Relaxed surfaces of Pb4H2CO4I6 (P21/m)

Miller indices refer to the conventional cell with roughly a = 4.5 Å, b = 9.8 Å, c = 18.9 Å, beta = 91.7°. A slab's termination, or an adsorbate's site, needn't be the most stable one. Unless it was free, the lattice is the bulk crystal's, which may come from another functional.

A (010) slab (4 C, 8 H, 24 I, 16 O and 16 Pb atoms), relaxed in r2SCAN+rVV10 with the first 40 atoms held:
68
Lattice="4.4616 0 0 0.0259 18.507 0 0 0 34.3978" pbc="T T F"
I 1.141 16.813 11.511
I 1.13 7.617 11.899
Pb 3.196 14.1 11.87
Pb 1.292 4.407 12.335
I 3.358 10.89 12.306
I 3.347 1.694 12.694
O 3.357 5.176 13.516
H 3.268 7.616 13.884
Pb 1.15 0.101 14.651
O 0.665 4.489 14.651
C 3.896 4.942 14.651
O 3.331 8.208 14.651
Pb 1.155 10.139 14.651
I 1.088 13.293 14.651
I 3.379 16.404 14.651
H 3.268 7.616 15.417
O 3.357 5.176 15.786
I 3.347 1.694 16.608
Pb 1.292 4.407 16.966
I 3.358 10.89 16.995
I 1.13 7.617 17.402
Pb 3.196 14.1 17.431
I 1.141 16.813 17.79
O 1.13 13.331 18.612
H 1.219 10.891 18.981
I 1.109 2.104 19.747
I 3.4 5.214 19.747
Pb 3.332 8.368 19.747
O 1.157 10.299 19.747
C 0.592 13.565 19.747
O 3.822 14.018 19.747
Pb 3.337 18.406 19.747
H 1.219 10.891 20.513
O 1.13 13.331 20.882
I 1.141 16.813 21.704
I 1.13 7.617 22.092
Pb 3.196 14.1 22.063
Pb 1.292 4.407 22.528
I 3.358 10.89 22.499
I 3.347 1.694 22.886
I 1.146 7.5 7.202
I 1.037 16.217 7.285
Pb 3.051 13.935 7.359
O 1.103 12.987 8.511
I 1.131 1.86 8.708
H 1.261 11.029 8.981
Pb 3.369 7.959 9.33
O 1.206 10.196 9.473
O 3.791 13.9 9.506
C 0.558 13.42 9.586
I 3.433 4.915 9.817
Pb 3.353 0.119 9.877
H 1.283 10.465 10.399
O 1.077 13.384 10.738
O 3.411 5.123 23.66
H 3.205 8.042 23.999
Pb 1.135 18.388 24.52
I 1.054 13.593 24.581
C 3.93 5.087 24.812
O 0.697 4.607 24.891
O 3.281 8.311 24.925
Pb 1.119 10.548 25.068
H 3.227 7.478 25.417
I 3.357 16.647 25.69
O 3.384 5.52 25.886
Pb 1.437 4.572 27.039
I 3.45 2.29 27.113
I 3.341 11.007 27.196

A (012) slab (4 C, 8 H, 24 I, 16 O and 16 Pb atoms), relaxed in r2SCAN+rVV10 with the first 32 atoms held:
68
Lattice="4.4616 0 0 0.0259 27.5328 0 0 0 28.1523" pbc="T T F"
I 1.115 5.97 11.508
I 1.13 20.062 11.725
Pb 1.155 23.794 11.708
I 3.4 16.711 11.929
O 1.104 1.34 12.007
O 3.796 2.642 12.261
Pb 1.15 9.501 12.288
I 3.347 12.021 12.424
C 0.566 2.338 12.597
I 3.358 26.035 12.728
H 3.268 21.531 13.061
O 3.331 22.497 13.137
O 1.104 3.021 13.533
Pb 3.17 4.412 13.757
I 3.353 8.019 13.921
H 3.268 22.666 14.091
H 1.219 27.506 14.061
I 1.109 14.62 14.232
Pb 1.292 18.227 14.395
O 3.357 19.618 14.619
O 1.131 0.142 15.015
H 1.193 1.108 15.092
I 1.13 24.137 15.424
C 3.896 20.301 15.555
I 1.115 10.618 15.728
Pb 3.311 13.138 15.864
O 0.665 19.997 15.891
O 3.357 21.299 16.145
I 1.062 5.928 16.224
I 3.332 2.577 16.427
Pb 3.332 26.377 16.444
I 3.347 16.669 16.645
I 1.102 6.757 7.107
H 1.16 20.233 7.232
Pb 1.334 10.624 7.897
O 3.323 11.989 7.934
O 1.148 20.184 8.195
I 1.149 16.719 8.442
H 1.186 21.107 8.498
I 1.117 2.934 8.653
C 3.883 12.723 8.819
Pb 3.223 5.319 8.961
O 0.657 12.406 9.168
O 3.383 13.75 9.367
I 1.088 26.155 9.425
I 3.348 22.68 9.574
I 3.365 9.03 9.68
Pb 3.36 18.886 9.683
Pb 3.285 0.816 10.637
Pb 1.249 14.34 10.59
Pb 1.177 21.823 17.516
Pb 3.213 8.299 17.562
Pb 1.101 3.753 18.469
I 1.097 13.609 18.473
I 1.139 27.492 18.578
I 3.399 24.017 18.727
O 1.078 8.889 18.786
O 3.804 10.233 18.984
Pb 1.238 17.32 19.191
C 0.579 9.916 19.333
I 3.344 19.705 19.499
H 3.276 1.532 19.654
I 3.313 5.92 19.71
O 3.314 2.455 19.958
O 1.138 10.65 20.218
Pb 3.128 12.015 20.255
H 3.302 2.406 20.92
I 3.359 15.882 21.046

A (011) slab (4 C, 8 H, 24 I, 16 O and 16 Pb atoms), relaxed in r2SCAN+rVV10 with the first 34 atoms held:
68
Lattice="4.4616 0 0 0.0259 21.1281 0 0 0 31.7096" pbc="T T F"
C 0.566 4.276 11.543
O 0.665 14.995 11.457
I 1.115 8.064 11.69
O 3.357 16.145 12.12
H 1.193 1.564 12.161
I 1.13 19.063 12.358
O 1.104 4.618 12.65
O 1.131 1.415 13.119
Pb 3.17 5.862 13.313
H 1.193 2.303 13.504
Pb 1.292 16.04 13.525
Pb 1.15 11.152 13.574
Pb 3.332 20.852 14.05
I 3.347 13.491 14.519
I 3.353 9.221 14.638
I 3.332 3.26 15.244
I 3.4 18.089 15.572
I 1.062 6.496 16.138
I 1.104 0.197 16.466
I 1.109 15.364 17.072
I 1.115 11.093 17.19
Pb 1.129 3.733 17.66
Pb 3.311 13.433 18.136
H 3.242 1.153 18.206
Pb 3.17 8.545 18.184
Pb 1.292 18.723 18.397
O 3.305 2.042 18.591
O 3.357 19.967 19.059
I 3.332 5.522 19.351
H 3.242 1.893 19.548
O 1.104 8.44 19.59
I 3.347 16.52 20.019
C 3.896 20.309 20.167
O 3.796 9.59 20.252
I 1.052 1.621 7.279
I 1.107 10.254 7.658
I 1.116 16.562 7.748
I 1.05 6.041 8.138
H 3.305 17.814 8.935
Pb 1.118 20.258 9.058
Pb 3.152 3.794 9.182
Pb 3.333 8.696 9.231
Pb 1.239 14.047 9.401
O 3.341 18.621 9.485
O 3.332 14.939 10.194
H 3.298 18.303 10.4
I 3.336 0.757 10.601
O 1.107 3.526 10.671
I 3.354 11.477 10.992
O 3.796 4.686 11.327
C 3.88 15.363 11.264
C 0.582 9.221 20.446
O 0.665 19.899 20.382
I 1.108 13.108 20.717
O 3.355 21.059 21.039
I 1.1 2.7 21.109
H 1.164 6.282 21.309
O 1.13 9.646 21.516
O 1.121 5.963 22.224
Pb 3.223 10.537 22.309
Pb 1.129 15.888 22.479
Pb 1.31 20.791 22.528
Pb 3.343 4.327 22.652
H 1.156 6.77 22.775
I 3.411 18.544 23.572
I 3.346 8.023 23.962
I 3.354 14.33 24.052
I 3.383 1.835 24.43

A (11-6) slab (10 C, 20 H, 60 I, 40 O and 40 Pb atoms), relaxed in r2SCAN+rVV10 with the first 62 atoms held:
170
Lattice="11.1262 0 0 0.4021 30.7037 0 0 0 26.0139" pbc="T T F"
I 4.77 11.431 10.896
H 11.196 21.199 10.854
O 3.19 25.745 10.926
I 4.769 5.25 10.987
I 10.889 26.873 11.037
C 0.772 0.684 11.095
Pb 9.032 1.624 11.134
I 0.996 6.128 11.137
I 7.116 21.637 11.183
O 2.028 0.513 11.259
Pb 9.37 16.462 11.297
I 5.878 17.779 11.281
Pb 4.062 22.991 11.265
O 0.278 1.857 11.413
O 11.24 17.71 12.137
I 5.64 1.788 12.27
Pb 2.148 3.106 12.253
O 9.49 19.055 12.292
Pb 7.858 27.28 12.286
I 10.522 13.44 12.414
Pb 2.486 17.943 12.417
I 4.804 28.634 12.367
C 10.746 18.883 12.455
I 1.031 23.398 12.513
I 6.749 14.317 12.564
O 8.73 24.526 12.625
I 6.748 8.137 12.654
H 0.724 29.072 12.696
O 0.444 19.781 12.84
Pb 2.097 11.45 12.907
H 8.003 23.97 12.947
Pb 7.632 11.379 13.107
H 2.128 29.563 13.067
O 9.285 3.047 13.174
H 9.407 24.46 13.317
I 2.981 14.692 13.359
O 1.401 29.006 13.389
I 2.98 8.511 13.45
I 9.1 30.134 13.501
C 10.109 3.945 13.559
Pb 7.243 4.885 13.597
I 10.333 9.389 13.6
I 5.327 24.899 13.647
O 0.239 3.774 13.722
I 4.089 21.04 13.744
Pb 2.273 26.252 13.728
Pb 7.58 19.723 13.761
O 9.615 5.118 13.877
O 9.45 20.971 14.601
I 3.85 5.05 14.733
Pb 0.359 6.367 14.717
Pb 6.069 30.541 14.749
I 2.613 1.191 14.831
O 7.701 22.316 14.755
I 8.733 16.701 14.877
Pb 0.697 21.205 14.88
C 8.957 22.144 14.919
I 4.96 17.579 15.027
I 10.368 26.659 14.977
I 4.959 11.398 15.118
O 6.941 27.788 15.088
H 9.659 1.63 15.16
I 5.582 30.611 6.622
I 9.524 26.447 7.049
I 8.475 22.179 7.214
I 10.12 7.404 7.363
O 3.526 11.363 7.401
I 4.406 17.197 7.422
I 2.812 6.684 7.459
O 1.944 12.942 7.539
C 3.141 12.549 7.646
Pb 6.296 27.827 7.614
I 9.999 1.632 7.921
H 1.883 17.852 7.896
O 0.921 17.999 7.878
Pb 5.801 11.765 7.954
O 4.101 13.404 8.006
Pb 11.087 20.462 7.994
H 4.077 22.733 8.044
Pb 5.16 4.956 8.069
H 5.591 23.026 8.231
I 1.392 23.455 8.158
I 6.399 8.037 8.428
Pb 0.089 4.71 8.467
H 0.555 17.357 8.512
O 4.874 22.441 8.514
I 2.865 2.758 8.567
I 7.49 14.493 8.604
I 8.813 18.316 8.627
O 2.22 27.343 8.667
C 3.055 28.275 8.79
Pb 11.394 29.035 8.777
O 2.609 29.517 8.824
Pb 5.895 19.655 8.885
O 4.324 28.107 8.957
Pb 0.222 13.15 9.051
Pb 9.661 24.33 9.233
Pb 4.386 15.063 9.711
Pb 4.437 30.683 9.736
O 11.312 15.86 9.841
I 7.845 29.347 9.758
O 1.922 14.472 9.949
I 6.596 25.405 9.861
I 1.145 10.207 10.006
I 8.53 11.018 9.965
I 2.784 20.164 10.041
I 8.444 4.694 10.092
C 1.43 15.667 10.102
H 2.662 26.019 10.149
O 10.454 21.092 10.238
Pb 9.069 8.017 10.286
Pb 3.784 8.251 10.402
O 2.241 16.605 10.418
H 9.789 20.557 10.71
O 11.475 30.479 10.736
H 4.014 26.244 10.812
H 6.117 27.288 15.202
H 11.066 2.272 15.304
O 9.782 23.053 15.278
O 7.488 6.224 15.596
Pb 5.945 14.577 15.612
Pb 0.66 14.812 15.728
O 10.401 1.737 15.776
C 8.299 7.162 15.912
I 1.285 18.135 15.922
H 7.469 27.513 15.865
I 6.945 2.664 15.973
I 1.199 11.811 16.049
I 8.584 12.621 16.008
O 7.807 8.356 16.064
O 9.543 6.969 16.173
I 3.535 28.127 16.153
Pb 5.343 7.766 16.303
Pb 5.694 22.849 16.278
I 2.286 24.185 16.256
Pb 0.47 29.202 16.781
Pb 9.507 9.679 16.963
Pb 3.834 3.173 17.129
O 5.807 25.425 17.057
O 7.522 24.015 17.19
Pb 9.864 24.497 17.237
C 7.076 25.257 17.224
O 7.911 26.189 17.347
I 0.916 4.513 17.387
I 2.239 8.336 17.41
I 6.864 20.07 17.447
O 4.855 0.388 17.5
H 9.174 5.471 17.502
Pb 9.639 18.119 17.547
I 3.33 14.791 17.585
H 4.54 30.506 17.783
Pb 4.569 17.873 17.945
I 8.739 30.077 17.856
H 5.652 0.095 17.97
Pb 9.768 2.366 18.02
O 5.627 9.424 18.008
O 8.808 4.83 18.135
H 7.846 4.976 18.118
Pb 3.928 11.063 18.06
I 10.856 21.196 18.092
C 6.588 10.28 18.368
Pb 3.835 25.705 18.4
O 7.785 9.886 18.475
I 5.323 5.632 18.592
O 6.203 11.466 18.613
I 6.917 16.144 18.555
I 10.735 15.424 18.651
I 1.254 0.65 18.8
I 0.607 27.086 18.965
I 4.549 22.921 19.392

A (012) slab (6 C, 12 H, 36 I, 24 O and 24 Pb atoms), relaxed in r2SCAN+rVV10 with the first 44 atoms held:
102
Lattice="4.4616 0 0 0.0259 27.5328 0 0 0 35.0035" pbc="T T F"
O 3.331 22.497 13.137
O 1.104 3.021 13.533
Pb 3.17 4.412 13.757
I 3.353 8.019 13.921
H 3.268 22.666 14.091
H 1.219 27.506 14.061
I 1.109 14.62 14.232
Pb 1.292 18.227 14.395
O 3.357 19.618 14.619
O 1.131 0.142 15.015
H 1.193 1.108 15.092
I 1.13 24.137 15.424
C 3.896 20.301 15.555
I 1.115 10.618 15.728
Pb 3.311 13.138 15.864
O 0.665 19.997 15.891
O 3.357 21.299 16.145
I 1.062 5.928 16.224
I 3.332 2.577 16.427
Pb 3.332 26.377 16.444
I 3.347 16.669 16.645
Pb 3.17 8.53 17.495
Pb 1.292 21.656 17.508
I 1.115 13.516 18.359
I 1.104 0.076 18.576
Pb 1.129 3.808 18.559
I 3.4 24.257 18.78
O 1.104 8.886 18.858
O 3.796 10.189 19.113
Pb 1.15 17.047 19.14
I 3.347 19.567 19.275
C 0.566 9.884 19.448
I 3.332 6.049 19.579
H 3.242 1.545 19.912
O 3.305 2.51 19.988
O 1.104 10.567 20.384
Pb 3.17 11.958 20.608
I 3.353 15.565 20.772
H 3.242 2.679 20.942
H 1.193 7.519 20.912
I 1.109 22.166 21.083
Pb 1.292 25.773 21.247
O 3.357 27.164 21.47
O 1.131 7.689 21.866
I 1.121 6.818 7.07
H 1.154 20.169 7.255
Pb 1.31 10.493 7.968
O 3.313 11.918 7.972
O 1.148 20.133 8.217
I 1.158 16.677 8.444
H 1.18 21.06 8.506
I 1.155 2.912 8.595
C 3.878 12.654 8.842
Pb 3.202 5.353 8.92
O 0.65 12.338 9.201
I 1.061 26.241 9.317
O 3.387 13.698 9.379
I 3.345 22.709 9.483
Pb 3.362 18.796 9.715
I 3.383 9.013 9.783
Pb 3.203 0.917 10.645
Pb 1.262 14.263 10.571
I 1.14 5.921 11.391
Pb 1.133 23.981 11.445
I 1.14 20.047 11.744
I 3.418 16.657 11.94
O 1.083 1.371 11.98
O 3.788 2.684 12.259
Pb 1.135 9.612 12.498
I 3.333 12.029 12.466
C 0.554 2.359 12.583
I 3.348 26.092 12.764
H 3.235 21.537 13.059
H 1.227 8.648 21.944
I 1.114 4.093 22.24
C 3.881 0.293 22.42
I 1.129 18.156 22.538
Pb 3.327 20.573 22.506
O 0.674 27.501 22.745
O 3.352 1.282 23.023
I 1.044 13.528 23.063
I 3.322 10.138 23.259
Pb 3.329 6.205 23.558
I 3.322 24.265 23.612
Pb 1.233 1.735 24.358
Pb 3.199 15.922 24.433
I 1.078 21.172 25.221
Pb 1.1 11.389 25.289
I 1.117 7.477 25.52
O 1.075 16.487 25.625
I 3.401 3.944 25.686
O 3.811 17.847 25.803
Pb 1.26 24.832 26.083
C 0.584 17.532 26.161
I 3.307 27.273 26.409
H 3.281 9.126 26.497
I 3.303 13.508 26.559
O 3.314 10.053 26.786
O 1.149 18.268 27.032
Pb 3.152 19.693 27.035
H 3.307 10.016 27.749
I 3.34 23.368 27.934
